Relaxed surfaces of SnNi3 (Pm-3m)

Miller indices refer to the conventional cell with roughly a = 3.7 Å. A slab's termination, or an adsorbate's site, needn't be the most stable one. Unless it was free, the lattice is the bulk crystal's, which may come from another functional.

A (111) slab (21 Ni and 7 Sn atoms), relaxed in r2SCAN:
28
Lattice="5.2159 0 0 2.608 4.5171 0 0 0 27.0564" pbc="T T F"
Sn 0 0 6.918
Ni 2.608 0.045 7.256
Ni 1.343 2.236 7.256
Ni 3.873 2.236 7.256
Ni 1.278 0.738 9.259
Ni 3.938 0.738 9.259
Ni 2.608 3.042 9.259
Sn 5.216 3.011 9.297
Sn 2.608 1.506 11.379
Ni 5.216 1.503 11.404
Ni 3.909 3.766 11.404
Ni 6.523 3.766 11.404
Sn 0 0 13.528
Ni 2.608 0 13.528
Ni 1.304 2.259 13.528
Ni 3.912 2.259 13.528
Ni 1.301 0.751 15.652
Ni 3.915 0.751 15.652
Ni 2.608 3.014 15.652
Sn 5.216 3.011 15.677
Sn 2.608 1.506 17.759
Ni 5.216 1.475 17.797
Ni 3.886 3.779 17.797
Ni 6.546 3.779 17.797
Ni 3.951 2.281 19.801
Ni 6.481 2.281 19.801
Ni 5.216 4.472 19.801
Sn 0 0 20.138

A (211) slab (42 Ni and 14 Sn atoms), relaxed in r2SCAN:
56
Lattice="5.2159 0 0 0 12.7764 0 0 0 24.82" pbc="T T F"
Ni 1.257 0.103 7.409
Ni 3.959 0.103 7.409
Sn 0 2.296 7.675
Sn 0 8.677 7.831
Ni 2.608 2.179 8.046
Ni 2.608 8.79 8.179
Ni 1.332 4.21 8.721
Ni 3.884 4.21 8.721
Ni 1.283 10.746 8.668
Ni 3.933 10.746 8.668
Sn 2.608 6.379 9.15
Ni 0 6.445 9.375
Sn 2.608 0.02 9.508
Ni 0 0.055 9.49
Ni 1.276 2.139 10.162
Ni 3.94 2.139 10.162
Ni 1.282 8.49 10.158
Ni 3.934 8.49 10.158
Sn 0 4.288 10.888
Ni 2.608 4.289 10.89
Sn 0 10.637 10.932
Ni 2.608 10.62 10.922
Ni 1.327 6.402 11.594
Ni 3.889 6.402 11.594
Ni 1.301 12.759 11.709
Ni 3.915 12.759 11.709
Ni 0 2.129 12.41
Sn 2.608 2.129 12.41
Ni 0 8.518 12.41
Sn 2.608 8.518 12.41
Ni 1.301 4.277 13.111
Ni 3.915 4.277 13.111
Ni 1.327 10.633 13.226
Ni 3.889 10.633 13.226
Sn 0 6.398 13.887
Ni 2.608 6.415 13.898
Sn 0 12.747 13.932
Ni 2.608 12.746 13.93
Ni 1.276 2.119 14.658
Ni 3.94 2.119 14.658
Ni 1.282 8.545 14.662
Ni 3.934 8.545 14.662
Ni 0 4.204 15.33
Sn 2.608 4.239 15.312
Ni 0 10.59 15.445
Sn 2.608 10.656 15.67
Ni 1.332 0.049 16.099
Ni 3.884 0.049 16.099
Ni 1.283 6.289 16.152
Ni 3.933 6.289 16.152
Ni 2.608 8.245 16.641
Ni 2.608 2.079 16.774
Sn 0 8.358 16.989
Sn 0 1.963 17.145
Ni 1.257 4.156 17.41
Ni 3.959 4.156 17.41

A (221) slab (54 Ni and 18 Sn atoms), relaxed in r2SCAN:
72
Lattice="5.2159 0 0 0 15.6478 0 0 0 25.3447" pbc="T T F"
Ni 1.201 1.07 7.389
Ni 4.015 1.07 7.389
Sn 2.608 14.57 7.543
Sn 0 6.924 7.703
Ni 2.608 6.923 7.921
Ni 0 14.674 7.886
Ni 1.252 4.827 8.504
Ni 3.964 4.827 8.504
Ni 1.332 12.57 8.51
Ni 3.884 12.57 8.51
Sn 2.608 2.674 8.781
Sn 0 10.402 8.796
Ni 0 2.648 8.928
Ni 2.608 10.472 9.071
Ni 1.35 0.4 9.622
Ni 3.865 0.4 9.622
Ni 1.276 8.288 9.567
Ni 3.94 8.288 9.567
Ni 2.608 13.906 10.213
Ni 0 6.125 10.257
Sn 2.608 6.122 10.286
Sn 0 13.904 10.273
Ni 1.315 3.899 10.81
Ni 3.901 3.899 10.81
Ni 1.288 11.701 10.843
Ni 3.928 11.701 10.843
Sn 0 1.732 11.395
Ni 2.608 1.761 11.378
Ni 0 9.563 11.415
Sn 2.608 9.535 11.457
Ni 1.291 7.406 12.091
Ni 3.925 7.406 12.091
Ni 1.311 15.23 12.062
Ni 3.905 15.23 12.062
Sn 0 5.216 12.672
Ni 2.608 5.216 12.672
Ni 0 13.04 12.672
Sn 2.608 13.04 12.672
Ni 1.291 3.026 13.254
Ni 3.925 3.026 13.254
Ni 1.311 10.85 13.283
Ni 3.905 10.85 13.283
Ni 0 0.869 13.929
Sn 2.608 0.897 13.888
Sn 0 8.7 13.95
Ni 2.608 8.671 13.967
Ni 1.315 6.533 14.534
Ni 3.901 6.533 14.534
Ni 1.288 14.379 14.501
Ni 3.928 14.379 14.501
Ni 0 4.307 15.088
Sn 2.608 4.31 15.059
Sn 0 12.176 15.071
Ni 2.608 12.174 15.132
Ni 1.35 10.032 15.722
Ni 3.865 10.032 15.722
Ni 1.276 2.144 15.777
Ni 3.94 2.144 15.777
Ni 2.608 15.608 16.274
Ni 0 7.784 16.417
Sn 0 0.03 16.549
Sn 2.608 7.758 16.563
Ni 1.252 5.605 16.84
Ni 3.964 5.605 16.84
Ni 1.332 13.509 16.835
Ni 3.884 13.509 16.835
Ni 2.608 3.509 17.424
Ni 0 11.405 17.459
Sn 0 3.507 17.642
Sn 2.608 11.509 17.801
Ni 1.201 9.361 17.955
Ni 4.015 9.361 17.955

A (221) slab (27 Ni and 9 Sn atoms), relaxed in r2SCAN with the first 16 atoms held:
36
Lattice="5.2159 0 0 2.608 7.8239 0 0 0 24.7299" pbc="T T F"
Sn 2.608 6.085 10.214
Ni 5.216 6.085 10.214
Ni 1.304 3.912 10.828
Ni 3.912 3.912 10.828
Ni 2.608 1.739 11.443
Sn 5.216 1.739 11.443
Ni 3.912 7.389 12.058
Ni 6.52 7.389 12.058
Ni 2.608 5.216 12.672
Sn 5.216 5.216 12.672
Ni 1.304 3.043 13.287
Ni 3.912 3.043 13.287
Sn 2.608 0.869 13.902
Ni 5.216 0.869 13.902
Ni 3.912 6.52 14.516
Ni 6.52 6.52 14.516
Ni 1.197 1.113 7.403
Ni 4.018 1.113 7.403
Sn 5.216 6.809 7.521
Ni 2.608 6.884 7.848
Ni 3.97 4.792 8.468
Ni 6.462 4.792 8.468
Sn 2.608 2.67 8.839
Ni 5.216 2.636 8.972
Ni 1.35 0.414 9.641
Ni 3.866 0.414 9.641
Sn 2.608 4.322 15.08
Ni 5.216 4.318 15.107
Ni 1.276 2.139 15.787
Ni 3.94 2.139 15.787
Ni 5.216 7.757 16.291
Sn 5.216 0.018 16.542
Ni 3.942 5.658 16.839
Ni 6.49 5.658 16.839
Ni 2.608 3.515 17.432
Sn 5.216 3.557 17.638

A (110) slab (36 Ni and 12 Sn atoms), relaxed in r2SCAN:
48
Lattice="5.2159 0 0 0 7.3764 0 0 0 29.9278" pbc="T T F"
Ni 1.398 5.532 7.449
Ni 3.818 5.532 7.449
Sn 0 0.1 8.326
Sn 0 3.588 8.326
Ni 2.608 3.706 8.534
Ni 2.608 7.359 8.534
Ni 1.295 1.844 9.718
Ni 3.921 1.844 9.718
Ni 1.267 5.532 9.799
Ni 3.949 5.532 9.799
Ni 0 0.004 11.022
Ni 0 3.684 11.022
Sn 2.608 0.009 11.07
Sn 2.608 3.679 11.07
Ni 1.297 1.844 12.353
Ni 3.919 1.844 12.353
Ni 1.302 5.532 12.354
Ni 3.914 5.532 12.354
Sn 0 0.003 13.655
Ni 2.608 0.005 13.666
Sn 0 3.686 13.655
Ni 2.608 3.683 13.666
Ni 1.305 1.844 14.969
Ni 3.911 1.844 14.969
Ni 1.303 5.532 14.958
Ni 3.913 5.532 14.958
Ni 0 3.693 16.262
Sn 2.608 3.691 16.273
Ni 0 7.372 16.262
Sn 2.608 7.374 16.273
Ni 1.306 1.844 17.574
Ni 3.91 1.844 17.574
Ni 1.311 5.532 17.575
Ni 3.905 5.532 17.575
Sn 0 3.697 18.858
Ni 2.608 3.693 18.905
Sn 0 7.367 18.858
Ni 2.608 7.372 18.905
Ni 1.341 1.844 20.129
Ni 3.875 1.844 20.129
Ni 1.313 5.532 20.209
Ni 3.903 5.532 20.209
Ni 0 0.018 21.394
Ni 0 3.67 21.394
Sn 2.608 3.788 21.602
Sn 2.608 7.276 21.602
Ni 1.21 1.844 22.479
Ni 4.006 1.844 22.479

A (211) slab (21 Ni and 7 Sn atoms), relaxed in r2SCAN with the first 12 atoms held:
28
Lattice="5.2159 0 0 0 6.3882 0 0 0 24.0671" pbc="T T F"
Ni 1.304 2.129 10.151
Ni 3.912 2.129 10.151
Sn 0 4.259 10.904
Ni 2.608 4.259 10.904
Ni 1.304 0 11.657
Ni 3.912 0 11.657
Ni 0 2.129 12.41
Sn 2.608 2.129 12.41
Ni 1.304 4.259 13.163
Ni 3.912 4.259 13.163
Sn 0 0 13.916
Ni 2.608 0 13.916
Ni 1.243 0.07 7.379
Ni 3.973 0.07 7.379
Sn 0 2.285 7.685
Ni 2.608 2.18 8.027
Ni 1.315 4.257 8.638
Ni 3.901 4.257 8.638
Ni 0 0.038 9.451
Sn 2.608 6.368 9.45
Ni 1.286 2.171 14.647
Ni 3.93 2.171 14.647
Ni 0 4.203 15.409
Sn 2.608 4.254 15.597
Ni 1.294 6.362 16.072
Ni 3.922 6.362 16.072
Ni 2.608 1.903 16.647
Sn 0 2.021 16.977

A (311) slab (30 Ni and 10 Sn atoms), relaxed in r2SCAN:
40
Lattice="5.2159 0 0 2.608 8.6496 0 0 0 24.2884" pbc="T T F"
Sn 5.216 0.14 7.103
Ni 3.93 4.287 7.347
Ni 6.502 4.287 7.347
Ni 2.608 0.196 7.457
Sn 5.216 6.336 8.036
Ni 1.294 2.035 8.269
Ni 3.922 2.035 8.269
Ni 2.608 6.349 8.27
Sn 2.608 3.955 9.443
Ni 5.216 3.96 9.418
Ni 3.898 8.22 9.374
Ni 6.534 8.22 9.374
Ni 3.944 5.926 10.444
Ni 6.488 5.926 10.444
Ni 2.608 1.551 10.461
Sn 5.216 1.561 10.452
Ni 1.292 3.528 11.608
Ni 3.924 3.528 11.608
Ni 2.608 7.86 11.585
Sn 5.216 7.866 11.623
Ni 1.292 1.19 12.68
Ni 3.924 1.19 12.68
Sn 2.608 5.501 12.666
Ni 5.216 5.508 12.703
Ni 2.608 3.167 13.827
Sn 5.216 3.157 13.837
Ni 3.88 7.441 13.844
Ni 6.552 7.441 13.844
Sn 2.608 0.763 14.845
Ni 5.216 0.758 14.871
Ni 3.926 5.148 14.915
Ni 6.506 5.148 14.915
Ni 1.294 2.683 16.02
Ni 3.922 2.683 16.02
Ni 5.216 7.019 16.018
Sn 2.608 7.032 16.253
Ni 2.608 4.522 16.831
Ni 1.286 0.431 16.941
Ni 3.93 0.431 16.941
Sn 5.216 4.578 17.185

A (100) slab (12 Ni and 4 Sn atoms), relaxed in r2SCAN with the first 8 atoms held:
16
Lattice="3.6882 0 0 0 3.6882 0 0 0 27.1888" pbc="T T F"
Sn 0 0 10.828
Ni 1.844 1.844 10.828
Ni 1.844 0 12.672
Ni 0 1.844 12.672
Sn 0 0 14.516
Ni 1.844 1.844 14.516
Ni 1.844 0 16.361
Ni 0 1.844 16.361
Sn 0 0 7.018
Ni 1.844 1.844 7.347
Ni 1.844 0 8.983
Ni 0 1.844 8.983
Sn 0 0 18.204
Ni 1.844 1.844 18.206
Ni 1.844 0 19.951
Ni 0 1.844 19.951

A (210) slab (42 Ni and 14 Sn atoms), relaxed in r2SCAN:
56
Lattice="7.3764 0 0 0 8.2471 0 0 0 25.8259" pbc="T T F"
Sn 7.374 0.1 7.215
Ni 1.85 3.831 7.429
Ni 7.368 2.466 8.1
Ni 3.702 2.502 8.175
Ni 1.798 6.721 8.184
Ni 5.554 6.851 8.3
Sn 3.752 5.035 8.584
Sn 7.31 4.978 8.625
Ni 1.874 0.885 8.777
Ni 5.508 0.93 8.831
Ni 5.537 3.365 9.611
Ni 3.635 7.481 9.584
Ni 1.845 3.334 9.684
Ni 0.04 7.427 9.69
Ni 1.844 5.739 10.427
Ni 5.533 5.747 10.442
Sn 0.004 1.649 10.467
Sn 3.688 1.643 10.499
Ni 0.002 4.141 11.231
Ni 3.691 4.151 11.204
Ni 1.839 8.241 11.276
Ni 5.54 8.22 11.26
Ni 1.836 2.494 12.095
Ni 5.543 2.487 12.083
Sn 0.008 6.577 12.124
Sn 3.681 6.591 12.069
Ni 0.001 0.835 12.907
Ni 3.689 0.814 12.919
Ni 1.845 4.947 12.919
Ni 5.533 4.95 12.907
Sn 3.696 3.319 13.702
Ni 1.855 7.41 13.743
Ni 5.525 7.403 13.731
Sn 7.369 3.306 13.757
Ni 5.527 1.656 14.55
Ni 1.852 1.677 14.566
Ni 0.003 5.745 14.622
Ni 3.69 5.756 14.595
Sn 0 0.007 15.327
Sn 3.692 0.001 15.359
Ni 1.845 4.149 15.384
Ni 5.532 4.158 15.399
Ni 3.729 2.469 16.136
Ni 5.533 6.563 16.142
Ni 7.324 2.416 16.242
Ni 1.849 6.531 16.215
Ni 1.82 0.719 16.995
Ni 5.562 0.764 17.049
Sn 0.064 4.861 17.242
Sn 3.622 4.919 17.201
Ni 1.866 3.046 17.526
Ni 5.486 3.175 17.642
Ni 0.013 7.395 17.651
Ni 3.68 7.431 17.725
Ni 5.538 6.066 18.397
Sn 3.685 1.549 18.611

A (310) slab (54 Ni and 18 Sn atoms), relaxed in r2SCAN:
72
Lattice="7.3764 0 0 0 11.6632 0 0 0 24.7769" pbc="T T F"
Ni 1.844 11.569 7.34
Ni 5.532 6.518 7.538
Sn 0.016 4.76 7.694
Sn 3.672 4.76 7.694
Ni 3.813 10.365 7.894
Ni 7.252 10.365 7.894
Ni 1.844 3.039 8.438
Ni 5.532 8.711 8.423
Ni 1.844 8.909 8.373
Ni 5.532 3.045 8.528
Sn 3.703 1.163 8.654
Sn 7.362 1.163 8.654
Ni 0.068 7.058 8.909
Ni 3.62 7.058 8.909
Ni 1.844 5.289 9.453
Ni 5.532 5.273 9.54
Ni 5.532 11.131 9.478
Ni 1.844 11.099 9.572
Ni 0.018 3.484 10.049
Ni 3.67 3.484 10.049
Sn 3.694 9.324 10.122
Sn 7.371 9.324 10.122
Ni 1.844 1.732 10.587
Ni 5.532 1.724 10.585
Ni 1.844 7.573 10.638
Ni 5.532 7.555 10.679
Ni 3.692 0.048 11.18
Ni 7.373 0.048 11.18
Sn 0.018 5.815 11.232
Sn 3.67 5.815 11.232
Ni 1.844 4.052 11.809
Ni 5.532 4.064 11.792
Ni 1.844 9.949 11.822
Ni 5.532 9.947 11.806
Sn 0 2.333 12.388
Sn 3.688 2.333 12.388
Ni 0 8.164 12.388
Ni 3.688 8.164 12.388
Ni 1.844 0.602 12.985
Ni 5.532 0.613 12.968
Ni 1.844 6.382 12.971
Ni 5.532 6.379 12.955
Sn 3.706 10.514 13.545
Sn 7.358 10.514 13.545
Ni 0.003 4.617 13.597
Ni 3.685 4.617 13.597
Ni 1.844 8.773 14.098
Ni 5.532 8.755 14.139
Ni 1.844 2.941 14.192
Ni 5.532 2.933 14.19
Ni 3.706 1.181 14.728
Ni 7.358 1.181 14.728
Sn 0.005 7.005 14.655
Sn 3.683 7.005 14.655
Ni 5.532 5.229 15.205
Ni 1.844 11.055 15.237
Ni 1.844 5.197 15.299
Ni 5.532 11.04 15.324
Ni 3.756 9.27 15.868
Ni 7.308 9.27 15.868
Sn 0.015 3.502 16.122
Sn 3.673 3.502 16.122
Ni 1.844 1.62 16.249
Ni 5.532 1.626 16.339
Ni 5.532 7.42 16.404
Ni 1.844 7.618 16.354
Ni 0.124 5.964 16.883
Ni 3.564 5.964 16.883
Sn 3.704 11.569 17.083
Sn 7.36 11.569 17.083
Ni 1.844 9.811 17.238
Ni 5.532 4.759 17.437
